Relaxed structures: amorphous Co61B30Si9

A learned potential made each cell by melting and quenching, and DFT then relaxed it at 0 K.

A cell of the glass, with its volume free (B30Co60Si9), relaxed in r2SCAN:
99
Lattice="9.6574 0 0 0 9.6574 0 0 0 9.6574" pbc="T T T"
B 3.494 9.205 0.032
Co 4.623 1.349 0.325
B 1.673 9.069 0.286
Co 6.441 5.933 0.397
Co 2.806 2.936 0.636
Co 4.035 5.192 0.615
B 8.219 8.578 0.551
Co 1.596 5.228 0.678
Co 0.065 0.488 0.864
Co 2.635 7.421 1.033
Si 7.134 0.579 1.14
B 4.673 3.334 1.172
B 8.243 6.851 1.164
Co 0.445 3.081 1.355
B 0.245 6.367 1.536
Co 6.485 2.625 1.615
Co 4.652 9.014 1.659
Co 2.445 0.435 1.86
B 8.523 2.044 1.883
Co 8.063 4.431 1.949
Co 4.933 6.783 1.991
Co 6.988 8.074 2.17
Co 0.648 8.248 2.254
B 2.053 2.429 2.45
B 6.904 6.025 2.378
Si 2.876 4.469 2.488
B 0.307 4.845 2.455
Co 4.173 2.093 2.7
Co 5.243 4.506 2.681
B 0.431 1.637 2.836
B 3.318 7.32 2.906
Co 8.495 0.23 3.033
Co 6.012 0.649 3.124
Co 8.729 6.471 3.241
Co 1.594 6.24 3.259
B 0.886 0.064 3.567
B 6.992 4.431 3.614
Co 8.117 2.634 3.754
Co 0.988 3.586 3.906
Co 4.936 8.22 3.93
B 4.028 0.337 3.964
B 8.845 4.539 3.977
Co 2.449 8.576 4.058
Co 2.283 1.419 4.209
Co 6.378 6.408 4.216
B 6.977 8.726 4.169
Co 3.592 3.647 4.47
B 7.41 0.855 4.619
Co 5.856 2.671 4.556
B 5.47 4.7 4.646
Co 3.832 6.134 4.605
Co 9.655 8.23 4.639
Co 9.58 1.164 4.997
B 4.143 1.722 5.116
Co 5.6 0.302 5.493
B 9.197 3.288 5.526
Co 7.407 4.474 5.547
B 1.233 2.556 5.613
Co 0.079 5.472 5.566
Si 1.766 7.079 5.706
Si 7.788 6.821 5.881
Si 3.802 8.456 5.933
Si 2.303 4.615 6.048
Co 7.786 9.05 6.016
Co 1.821 9.654 6.292
Co 7.69 1.844 6.414
Co 4.86 4.369 6.491
B 9.494 0.038 6.626
Co 2.874 2.328 6.581
Co 5.267 2.101 6.924
Co 3.596 6.421 7.018
Co 5.764 7.814 6.969
Co 0.037 7.759 7.062
Co 0.503 1.781 7.311
B 6.675 3.446 7.267
B 6.45 0.22 7.388
Co 8.754 3.859 7.505
B 8.866 5.878 7.457
Co 6.782 5.422 7.729
Co 4.284 0.102 7.787
Co 1.202 5.772 7.835
Co 3.081 4.266 8.198
Co 2.353 8.126 8.197
B 0.798 9.449 8.187
B 3.839 2.302 8.35
Co 8.442 0.03 8.382
B 4.793 5.523 8.373
Co 7.698 7.412 8.41
Co 6.765 1.766 8.782
Si 1.066 3.581 8.767
Co 2.278 1.047 8.858
Co 5.286 3.635 8.924
B 2.876 6.216 8.945
Co 4.565 7.408 9.145
Si 8.963 2.078 9.169
Co 6.175 9.008 9.246
Co 8.942 5.473 9.444
Si 7.407 3.883 9.504
Co 0.258 7.723 9.537

A cell of the glass, with its volume free (B30Co62Si9), relaxed in r2SCAN:
101
Lattice="9.7588 0 0 0 9.7588 0 0 0 9.7588" pbc="T T T"
B 3.95 5.626 0.049
Co 3.879 1.007 0.107
B 2.407 4.526 0.224
Co 9.154 0.713 0.274
B 5.452 6.753 0.273
Si 6.697 0.213 0.752
Co 4.183 3.55 0.75
B 1.817 1.693 0.923
Co 3.722 7.64 0.89
B 8.439 4.406 0.979
Co 0.053 6.068 0.988
B 1.728 7.46 1.023
Co 7.306 6.101 1.128
Co 0.6 3.599 1.326
Co 8.333 8.365 1.27
Co 2.129 9.441 1.436
Co 5.54 1.893 1.843
B 2.553 3.535 1.836
Si 6.401 4.04 1.817
Co 4.84 5.701 1.812
Co 5.96 8.022 1.811
Co 8.116 2.477 1.871
B 0.217 9.234 1.884
Co 2.358 5.617 1.954
B 8.438 0.48 2.185
Si 4.382 9.596 2.226
Co 0.569 1.344 2.473
Co 3.119 1.767 2.518
Co 1.033 7.64 2.853
Co 8.666 4.761 3.051
Si 8.048 6.999 3.061
Co 6.545 0.247 3.233
Co 4.381 3.711 3.249
B 0.715 5.704 3.228
B 9.542 2.919 3.307
B 1.412 9.568 3.449
Co 4.204 7.536 3.541
B 3.929 5.598 3.611
Co 1.623 3.809 3.681
Co 6.152 5.731 3.697
B 6.152 7.961 3.744
Co 8.947 8.985 3.72
B 4.899 1.687 3.792
Co 6.693 3.107 3.941
Co 8.375 1.473 4.087
B 2.415 8.152 4.178
Co 3.291 0.136 4.36
Co 2.274 6.186 4.566
B 3.334 4.465 4.834
Co 9.497 6.79 4.84
Co 1.134 1.593 4.882
B 0.535 5.048 4.954
B 7.379 9.591 4.986
Co 3.487 2.457 5.151
Co 9.23 3.38 5.232
Si 7.58 4.993 5.267
Co 7.247 7.365 5.288
Co 5.393 8.914 5.313
Co 1.048 8.913 5.395
Co 6.135 1.496 5.577
Co 5.227 4.221 5.643
Si 4.895 6.556 5.621
B 8.84 8.683 5.756
B 4.326 0.687 6.028
Co 3.217 8.102 6.241
Co 1.928 4.409 6.259
Si 8.41 1.553 6.367
Co 2.498 0.772 6.748
Co 9.298 5.087 6.816
Co 1.188 6.851 6.895
Co 7.258 9.225 6.877
B 2.668 2.79 7.047
B 2.991 6.091 6.953
B 5.963 7.795 7.057
Co 7.282 3.403 7.187
Co 6.565 5.818 7.166
Co 0.633 2.437 7.325
Co 4.561 2.232 7.427
Co 8.575 7.355 7.407
B 1.54 8.818 7.42
Co 9.561 0.008 7.456
B 5.476 4.052 7.599
Co 5.004 9.569 7.73
Co 3.64 4.541 8.068
Co 4.5 6.916 8.184
Co 7.288 1.069 8.433
B 0.17 6.301 8.57
Co 0.756 4.395 8.746
Si 3.141 8.721 8.773
Co 1.569 0.595 8.929
Co 8.177 5.278 8.866
B 8.367 8.992 8.853
Co 2.476 2.737 9.031
Co 6.666 7.929 9.048
Co 2.192 6.362 9.142
Co 0.562 8.202 9.248
Si 5.843 2.467 9.315
Co 8.476 2.982 9.282
Co 5.836 4.867 9.335
B 0.555 2.297 9.407
B 8.528 7.182 9.449

A cell of the glass, with its volume free (B30Co60Si9), relaxed in r2SCAN:
99
Lattice="9.6807 0 0 0 9.6807 0 0 0 9.6807" pbc="T T T"
Co 3.818 1.944 0.149
Co 7.279 6.032 0.135
B 9.373 6.741 0.408
Co 7.413 3.438 0.502
B 2.99 7.286 0.546
B 3.188 5.463 0.584
Co 0.832 0.536 0.718
B 2.848 3.676 0.702
B 5.703 2.352 0.771
Co 4.995 6.73 0.827
Co 4.921 4.186 0.883
Si 0.028 2.8 1.095
B 2.012 8.691 1.102
Si 6.143 8.695 1.234
B 2.854 0.536 1.351
Co 9.153 5.125 1.616
Co 1.389 6.804 1.622
Co 8.069 1.097 1.711
Si 9.471 8.578 1.838
Co 2.087 2.336 1.922
B 7.13 4.9 1.876
Co 5.085 0.859 2.002
B 3.635 6.357 2.227
Co 7.312 7.041 2.241
Co 3.627 8.347 2.349
B 8.278 3.398 2.436
Co 2.698 4.682 2.491
Co 6.392 2.869 2.596
Si 4.189 2.996 2.871
Co 5.442 5.273 2.859
B 0.854 5.49 3.114
B 6.777 0.955 3.299
Co 0.607 0.928 3.363
Co 3.166 0.87 3.363
Co 0.438 3.545 3.41
Co 9.257 6.968 3.463
Co 5.916 8.912 3.575
Co 7.981 4.849 3.831
Co 8.237 9.167 3.766
Co 2.265 6.788 4.037
Si 4.731 7.092 3.968
B 2.469 8.836 3.967
Co 8.168 2.124 4.126
B 7.184 7.385 4.248
B 1.939 4.736 4.402
Co 5.283 1.608 4.511
Co 2.566 2.846 4.489
Si 6.167 3.747 4.694
Co 3.967 4.84 4.675
Si 0.532 8.384 4.914
B 0.537 2.178 5.104
Co 0.302 5.457 5.144
Co 4.126 9.236 5.136
B 6.941 0.545 5.2
B 9.086 3.608 5.209
Co 6.215 5.917 5.224
Co 1.863 0.513 5.404
B 2.487 8.21 5.653
Co 9.089 0.535 5.791
B 3.614 1.4 5.892
Co 8.447 7.264 5.851
Co 3.9 6.833 6.008
Co 6.232 8.324 5.974
Co 7 2.356 6.315
Co 4.527 3.233 6.302
Co 8.11 4.735 6.548
Co 2.359 4.968 6.456
Co 2.135 2.542 6.759
Co 1.298 7.118 6.785
B 6.145 4.298 6.858
Co 5.289 0.817 7.035
Co 9.462 2.696 6.988
B 4.487 5.178 7.014
B 0.369 5.269 7.157
Si 4.122 8.537 7.335
Co 7.596 0.185 7.438
Co 6.234 6.243 7.508
B 9.268 8.43 7.469
B 7.553 7.877 7.606
Co 2.794 0.531 7.92
Si 0.568 0.568 7.866
B 3.88 2.144 7.852
B 1.303 3.994 7.88
B 7.738 3.061 8.043
Co 8.958 6.588 8.164
B 7.073 4.648 8.425
Co 3.73 6.588 8.434
Co 5.7 2.974 8.459
Co 3.406 4.084 8.512
Co 5.947 8.266 8.659
Co 9.212 4.289 8.849
B 5.27 5.317 8.956
Co 1.516 5.731 9.026
Co 1.11 8.137 9.002
Co 8.637 1.593 9.07
Co 1.512 2.51 9.108
Co 6.387 0.813 9.445
Co 8.273 8.621 9.572
Co 3.884 9.03 9.672

A cell of the glass, with its volume free (B30Co62Si9), relaxed in r2SCAN:
101
Lattice="9.745 0 0 0 9.745 0 0 0 9.745" pbc="T T T"
B 3.541 4.979 0.014
Co 6.434 8.856 0.011
Co 6.257 2.411 0.208
B 2.106 1.784 0.305
Co 1.72 4.244 0.326
Co 5.422 4.924 0.493
B 5.493 7.096 0.492
B 2.22 8.187 0.495
Si 8.534 9.472 0.814
B 8.308 3.185 0.919
Co 7.312 6.454 1.007
Co 4.537 0.78 1.221
Co 0.462 2.411 1.253
B 6.548 0.461 1.384
Co 1.271 6.41 1.37
B 0.662 8.498 1.4
B 4.884 3.022 1.541
Co 9.297 4.796 1.487
Co 3.723 6.773 1.488
Co 2.001 0.212 1.613
B 3.568 8.757 1.764
Co 3.597 4.464 1.994
Co 8.051 1.601 2.065
Co 2.828 2.362 2.146
Co 6.938 4.043 2.137
B 5.539 6.062 2.135
B 6.11 2.013 2.243
Co 5.655 8.184 2.222
Co 8.999 7.256 2.27
B 1.375 4.111 2.362
B 2.432 5.761 2.929
Co 9.457 9.47 3.008
B 8.352 5.398 3.19
Co 1.792 7.87 3.153
Co 6.06 0.383 3.33
B 3.999 7.888 3.335
Co 1.155 1.616 3.475
B 7.388 8.508 3.468
Co 3.619 0.12 3.582
Co 4.772 2.791 3.596
Co 9.261 3.422 3.595
Co 6.83 6.547 3.562
Co 0.568 5.603 3.662
Co 4.255 5.963 3.914
B 8.899 1.423 4.019
Co 7.112 2.311 4.155
Co 2.46 3.961 4.157
Si 6.281 4.529 4.2
Co 9.005 7.609 4.53
B 2.288 6.05 4.665
Si 2.959 1.843 4.872
Co 5.495 8.274 4.857
Co 1.367 9.467 4.884
Co 7.828 9.703 5.05
Co 3.06 7.844 5.174
B 8.353 3.205 5.412
Co 8.229 5.327 5.399
Si 5.698 1.06 5.484
Si 4.323 4.071 5.577
Si 0.648 4.281 5.627
Co 0.221 1.98 5.764
Co 0.859 6.715 5.895
Co 5.776 5.987 5.963
Co 3.782 0.172 6.245
Co 6.439 3.54 6.163
Si 7.428 7.64 6.213
Co 3.057 5.737 6.565
Co 9.72 8.867 6.622
Co 2.606 3.143 6.714
Co 7.632 1.563 6.78
Si 1.74 0.792 6.993
Si 4.418 7.583 7.052
Co 8.726 3.697 7.305
Co 5.991 9.23 7.292
B 7.022 5.021 7.37
Co 2.22 8.32 7.527
B 9.485 1.133 7.568
Co 5.119 1.95 7.63
Co 1.011 4.906 7.747
Co 8.658 6.299 7.709
B 0.836 6.897 7.812
Co 4.873 4.466 7.882
B 6.818 3.051 8.081
Co 8.238 9.352 8.247
B 2.796 4.339 8.285
Co 6.256 6.69 8.319
Co 1.097 2.508 8.438
B 6.737 0.963 8.555
Co 3.132 0.75 8.744
B 5.075 0.457 9.001
B 4.417 6.32 9.015
Co 2.416 6.484 9.034
Co 8.496 1.933 9.146
B 7.861 7.576 9.137
Co 0.721 0.254 9.253
B 9.554 3.862 9.319
Co 7.599 4.531 9.312
Co 4.097 8.336 9.32
Co 0.051 7.689 9.423
Co 3.793 2.914 9.545
B 0.185 5.677 9.464
